Relaxed structures: Fm-3m TiN(100) on P3121 Te(10-10)

6 cells of TiN(100) on 2 of Te(10-10), with [011] along [0001]; the film is strained by −0.5% and −0.6% in the plane and +0.4% along its normal. The learned potential PET-MAD placed the film on the substrate, for up to three pairs of terminations. DFT then relaxed up to 6 Å on each side of the interface, with the rest of the substrate held and the rest of the film rigid, and the same atoms of each slab alone.

The strained slab of Fm-3m TiN(100) alone (36 N and 36 Ti atoms), relaxed in r2SCAN+rVV10:
72
Lattice="0 5.9503 0 -8.9331 0 0 0 0 24" pbc="T T F"
N -8.454 2.845 6.661
N -5.477 2.845 6.66
N -2.499 2.845 6.66
N -8.454 5.82 6.66
N -5.477 5.82 6.66
N -2.499 5.82 6.66
Ti -6.965 1.357 6.837
Ti -3.988 1.357 6.837
Ti -1.01 1.357 6.837
Ti -6.965 4.332 6.837
Ti -3.988 4.332 6.837
Ti -1.01 4.332 6.838
N -6.966 1.357 8.816
N -3.988 1.357 8.815
N -1.01 1.357 8.816
N -6.965 4.333 8.815
N -3.988 4.333 8.815
N -1.01 4.333 8.816
Ti -8.454 2.845 8.852
Ti -5.476 2.845 8.852
Ti -2.499 2.845 8.852
Ti -8.454 5.82 8.852
Ti -5.477 5.821 8.852
Ti -2.499 5.82 8.852
Ti -6.965 1.357 10.906
Ti -3.988 1.357 10.906
Ti -1.01 1.358 10.906
Ti -6.965 4.333 10.906
Ti -3.987 4.333 10.906
Ti -1.01 4.332 10.906
N -8.454 2.845 10.969
N -5.476 2.845 10.969
N -2.499 2.845 10.969
N -8.454 5.82 10.969
N -5.476 5.82 10.969
N -2.499 5.82 10.969
N -6.964 1.357 13.046
N -3.986 1.357 13.046
N -1.009 1.357 13.046
N -6.964 4.332 13.046
N -3.986 4.332 13.046
N -1.009 4.332 13.046
Ti -8.455 2.846 13.076
Ti -5.477 2.846 13.076
Ti -2.5 2.846 13.076
Ti -8.455 5.821 13.076
Ti -5.477 5.821 13.076
Ti -2.5 5.821 13.076
Ti -6.966 1.356 15.16
Ti -3.988 1.356 15.16
Ti -1.01 1.356 15.16
N -8.453 2.844 15.18
N -5.475 2.844 15.18
N -2.497 2.844 15.18
Ti -6.966 4.332 15.16
Ti -3.988 4.332 15.16
Ti -1.01 4.332 15.16
N -8.453 5.819 15.18
N -5.475 5.819 15.18
N -2.497 5.819 15.18
Ti -8.453 2.844 17.167
Ti -5.475 2.844 17.167
Ti -2.497 2.844 17.167
Ti -8.453 5.819 17.167
Ti -5.475 5.819 17.167
Ti -2.497 5.819 17.167
N -6.963 1.358 17.355
N -3.985 1.358 17.355
N -1.007 1.358 17.355
N -6.963 4.333 17.355
N -3.985 4.333 17.355
N -1.007 4.333 17.355
